Relaxed crystal structures

MgMnScO4 (P4/nmm), relaxed in r2SCAN+U:
{"group": "P4/nmm", "origin": 2, "cell": {"a": 4.262, "c": 8.328}, "sites": [["Mg", "2a", 0.75, 0.25, 0], ["Mn", "2c", 0.25, 0.25, 0.2418], ["Sc", "2b", 0.75, 0.25, 0.5], ["O", "2c", 0.25, 0.25, 0.0212], ["O", "2c", 0.25, 0.25, 0.4779], ["O", "4f", 0.75, 0.25, 0.2543]]}

MgMnScO4 (Imma), relaxed in r2SCAN+U:
{"group": "Imma", "cell": {"a": 6.095, "b": 5.889, "c": 8.903}, "sites": [["Mg", "4e", 0, 0.25, 0.8777], ["Mn", "4b", 0, 0, 0.5], ["Sc", "4c", 0.25, 0.25, 0.25], ["O", "8h", 0, 0.485, 0.2508], ["O", "8i", 0.2169, 0.25, 0.493]]}

MgMnScO4 (P2/m), relaxed in r2SCAN+U:
{"group": "P2/m", "cell": {"a": 5.801, "b": 3.37, "c": 8.313, "beta": 103.35}, "sites": [["Sc", "1a", 0, 0, 0], ["Sc", "1e", 0.5, 0.5, 0], ["Mn", "2m", 0.2179, 0, 0.6369], ["Mg", "2n", 0.7134, 0.5, 0.6452], ["O", "2m", 0.2926, 0, 0.8726], ["O", "2n", 0.7937, 0.5, 0.8882], ["O", "2m", 0.1376, 0, 0.397], ["O", "2n", 0.6291, 0.5, 0.3776]]}

MgMnScO4 (P4122), relaxed in r2SCAN+U:
{"group": "P4_122", "cell": {"a": 5.966, "c": 8.957}, "sites": [["Mn", "4a", 0, 0.2446, 0], ["Sc", "4b", 0.5, 0.2405, 0], ["Mg", "4c", 0.2453, 0.2453, 0.375], ["O", "8d", 0.2364, 0.0217, -0.003], ["O", "8d", 0.2383, 0.4777, 0.9916]]}

MgMnScO4 (Cm), relaxed in r2SCAN+U:
{"group": "Im", "cell": {"a": 6.033, "b": 6.154, "c": 8.533, "beta": 90.19}, "sites": [["Mn", "2a", 0, 0, 0.5], ["Mg", "2a", 0.4981, 0, 0.4996], ["Sc", "4b", 0.2491, 0.2491, 0.2509], ["Mn", "2a", 0.2625, 0, 0.8745], ["Mg", "2a", 0.7347, 0, 0.1291], ["O", "2a", 0.4746, 0, 0.2606], ["O", "2a", 0.0079, 0, 0.2685], ["O", "2a", 0.5264, 0, 0.7369], ["O", "2a", 0.9887, 0, 0.7282], ["O", "4b", 0.2322, 0.2234, 0.4965], ["O", "4b", 0.7674, 0.2175, 0.5046]]}

MgMnScO4 (R3m), relaxed in r2SCAN+U:
{"group": "R3m", "cell": {"a": 3.353, "c": 24.387}, "sites": [["Sc", "3a", 0, 0, 0], ["Mn", "3a", 0, 0, 0.2155], ["Mg", "3a", 0, 0, 0.7873], ["O", "3a", 0, 0, 0.293], ["O", "3a", 0, 0, 0.1366], ["O", "3a", 0, 0, 0.7057], ["O", "3a", 0, 0, 0.8792]]}

MgMnScO4 (P31m), relaxed in r2SCAN+U:
{"group": "P31m", "cell": {"a": 5.805, "c": 16.264}, "sites": [["Mn", "3c", 0.3328, 0, 0], ["O", "1a", 0, 0, 0.021], ["O", "2b", "1/3", "2/3", 0.9866], ["O", "3c", 0.3549, 0, 0.1161], ["O", "3c", 0.311, 0, 0.8847], ["Sc", "1a", 0, 0, 0.1617], ["Sc", "2b", "1/3", "2/3", 0.1799], ["Sc", "1a", 0, 0, 0.8162], ["Sc", "2b", "1/3", "2/3", 0.8356], ["O", "3c", 0.675, 0, 0.235], ["O", "3c", 0.656, 0, 0.7672], ["Mg", "3c", 0.6705, 0, 0.3554], ["Mg", "3c", 0.6621, 0, 0.6473], ["O", "1a", 0, 0, 0.3861], ["O", "2b", "1/3", "2/3", 0.3824], ["O", "1a", 0, 0, 0.621], ["O", "2b", "1/3", "2/3", 0.6167], ["Mn", "1a", 0, 0, 0.5027], ["Mn", "2b", "1/3", "2/3", 0.5002], ["O", "3c", 0.6675, 0, 0.5007]]}

MgMnScO4 (R-3m), relaxed in r2SCAN+U:
{"group": "R-3m", "cell": {"a": 3.348, "c": 48.999}, "sites": [["Sc", "3a", 0, 0, 0], ["Sc", "3b", 0, 0, 0.5], ["Mn", "6c", 0, 0, 0.1084], ["Mg", "6c", 0, 0, 0.3936], ["O", "6c", 0, 0, 0.1474], ["O", "6c", 0, 0, 0.0697], ["O", "6c", 0, 0, 0.3537], ["O", "6c", 0, 0, 0.4413]]}

MgMnScO4 (Cm), relaxed in r2SCAN+U:
{"group": "Cm", "cell": {"a": 5.798, "b": 10.045, "c": 24.51, "beta": 94.52}, "sites": [["Sc", "2a", 0.997, 0, 0.992], ["Sc", "4b", 0.0013, 0.3333, 0.0051], ["O", "2a", 0.702, 0, 0.038], ["O", "4b", 0.1673, 0.1551, 0.038], ["Mn", "2a", 0.7008, 0, 0.1146], ["Mn", "4b", 0.7065, 0.3311, 0.1146], ["O", "2a", 0.0436, 0, 0.1287], ["O", "4b", 0.0345, 0.3333, 0.1046], ["O", "2a", 0.6991, 0, 0.192], ["O", "4b", 0.2465, 0.1826, 0.1921], ["Sc", "2a", 0.0723, 0, 0.2165], ["Sc", "4b", 0.0795, 0.3333, 0.2384], ["O", "2a", 0.3909, 0, 0.268], ["O", "4b", 0.9386, 0.1505, 0.268], ["Mn", "2a", 0.4441, 0, 0.3442], ["Mn", "4b", 0.4498, 0.3357, 0.3442], ["O", "2a", 0.1201, 0, 0.3602], ["O", "4b", 0.1115, 0.333, 0.3342], ["O", "2a", 0.4972, 0, 0.4217], ["O", "4b", 0.9618, 0.1781, 0.4217], ["Sc", "2a", 0.1505, 0, 0.4525], ["Sc", "4b", 0.1546, 0.3334, 0.4642], ["O", "2a", 0.8416, 0, 0.5014], ["O", "4b", 0.8292, 0.3376, 0.5011], ["Mg", "2a", 0.8633, 0, 0.5817], ["Mg", "4b", 0.8581, 0.3351, 0.5811], ["O", "2a", 0.2013, 0, 0.6015], ["O", "4b", 0.1987, 0.3325, 0.5999], ["Mn", "2a", 0.2241, 0, 0.679], ["Mn", "4b", 0.2263, 0.3338, 0.6783], ["O", "2a", 0.8916, 0, 0.6768], ["O", "4b", 0.8922, 0.3337, 0.6793], ["O", "2a", 0.248, 0, 0.757], ["O", "4b", 0.2533, 0.3351, 0.7564], ["Mg", "2a", 0.925, 0, 0.7782], ["Mg", "4b", 0.9244, 0.3333, 0.7747], ["O", "2a", 0.952, 0, 0.8587], ["O", "4b", 0.9512, 0.3332, 0.8546], ["Mg", "2a", 0.2995, 0, 0.8799], ["Mg", "4b", 0.2895, 0.3299, 0.8801], ["O", "2a", 0.3307, 0, 0.9597], ["O", "4b", 0.3139, 0.3277, 0.9598]]}

MgMnScO4 (C2/c), relaxed in r2SCAN+U:
{"group": "I2/a", "cell": {"a": 6.138, "b": 8.407, "c": 6.193, "beta": 93.5}, "sites": [["Mg", "4e", 0.25, 0.8673, 0], ["Mn", "4b", 0, 0.5, 0], ["Sc", "4d", 0.25, 0.25, 0.25], ["O", "8f", 0.4823, 0.2671, 0.0102], ["O", "8f", 0.2234, 0.4969, 0.234]]}

MgScGaO4 (Imma), relaxed in r2SCAN+U:
{"group": "Imma", "cell": {"a": 5.984, "b": 6.125, "c": 8.522}, "sites": [["Mg", "4e", 0, 0.25, 0.6215], ["Sc", "4a", 0, 0, 0], ["Ga", "4c", 0.25, 0.25, 0.25], ["O", "8h", 0, 0.0268, 0.2474], ["O", "8i", 0.235, 0.25, 0.0147]]}

MgScGaO4 (P4122), relaxed in r2SCAN+U:
{"group": "P4_122", "cell": {"a": 6.048, "c": 8.518}, "sites": [["Ga", "4a", 0, 0.2401, 0], ["Sc", "4b", 0.5, 0.2396, 0], ["Mg", "4c", 0.2497, 0.2497, 0.375], ["O", "8d", 0.2386, 0.0116, -0.0168], ["O", "8d", 0.2412, 0.4732, 0.9964]]}

MgMnScO4 (P212121), relaxed in r2SCAN+U:
{"group": "P2_12_12_1", "cell": {"a": 8.588, "b": 8.584, "c": 8.568}, "sites": [["Mn", "4a", 0.6248, 0.628, 0.6212], ["Mg", "4a", 0.1246, 0.3694, 0.8815], ["Sc", "4a", 0.8713, 0.1187, 0.3716], ["Sc", "4a", 0.3799, 0.8794, 0.1307], ["Mn", "4a", 0.0008, -0.0001, 0.0023], ["Mg", "4a", 0.2481, 0.2472, 0.2486], ["O", "4a", 0.3802, 0.3836, 0.3845], ["O", "4a", 0.8672, 0.8631, 0.8625], ["O", "4a", 0.3991, 0.6221, 0.6235], ["O", "4a", 0.6208, 0.3992, 0.6169], ["O", "4a", 0.6169, 0.6239, 0.3969], ["O", "4a", 0.8481, 0.6284, 0.6282], ["O", "4a", 0.6347, 0.8498, 0.6267], ["O", "4a", 0.6309, 0.6344, 0.8474]]}

MgMnScO4 (P43), relaxed in r2SCAN+U:
{"group": "P4_3", "cell": {"a": 8.572, "c": 8.584}, "sites": [["Mn", "4a", 0.3773, 0.1205, 0.625], ["Mg", "4a", 0.1186, 0.381, 0.1232], ["Sc", "4a", 0.8703, 0.8732, 0.8693], ["Sc", "4a", 0.6313, 0.6323, 0.3776], ["Mn", "4a", 0.7496, 0.5018, 0], ["Mg", "4a", 0.9968, 0.7484, 0.2472], ["O", "4a", 0.133, 0.8834, 0.3794], ["O", "4a", 0.6118, 0.3618, 0.8663], ["O", "4a", 0.3701, 0.1213, 0.4018], ["O", "4a", 0.1496, 0.1176, 0.6203], ["O", "4a", 0.3712, 0.8991, 0.614], ["O", "4a", 0.3759, 0.1261, 0.8497], ["O", "4a", 0.6011, 0.1238, 0.6317], ["O", "4a", 0.3849, 0.3467, 0.6299]]}

MgMnScO4 (R3m), relaxed in r2SCAN:
{"group": "R3m", "cell": {"a": 3.34, "c": 24.421}, "sites": [["Sc", "3a", 0, 0, 0], ["Mn", "3a", 0, 0, 0.2157], ["Mg", "3a", 0, 0, 0.7875], ["O", "3a", 0, 0, 0.2929], ["O", "3a", 0, 0, 0.1371], ["O", "3a", 0, 0, 0.706], ["O", "3a", 0, 0, 0.8797]]}

MgMnScO4 (C2/c), relaxed in r2SCAN+U:
{"group": "C2/c", "cell": {"a": 18.969, "b": 8.448, "c": 6.171, "beta": 104.48}, "sites": [["Mg", "4e", 0, 0.3746, 0.25], ["Mg", "8f", 0.1675, 0.1295, 0.4004], ["Mn", "4c", 0.25, 0.25, 0], ["Mn", "8f", 0.1695, 0.4979, 0.1534], ["Sc", "4a", 0, 0, 0], ["Sc", "8f", 0.0853, 0.2577, 0.8149], ["O", "8f", 0.0006, 0.2468, 0.5219], ["O", "8f", 0.0784, 0.0072, 0.8113], ["O", "8f", 0.0924, 0.4998, 0.3058], ["O", "8f", 0.1676, 0.2646, 0.1303], ["O", "8f", 0.1702, 0.2726, 0.6595], ["O", "8f", 0.2483, 0.4808, 0.0089]]}

MgScGaO4 (P2/c), relaxed in r2SCAN+U:
{"group": "P2/c", "cell": {"a": 5.27, "b": 6.049, "c": 5.158, "beta": 109.15}, "sites": [["Mg", "2e", 0, 0.1062, 0.25], ["Ga", "2e", 0, 0.6306, 0.25], ["Sc", "2f", 0.5, 0.3375, 0.25], ["O", "4g", 0.2093, 0.1473, 0.9933], ["O", "4g", 0.2362, 0.4002, 0.4809]]}
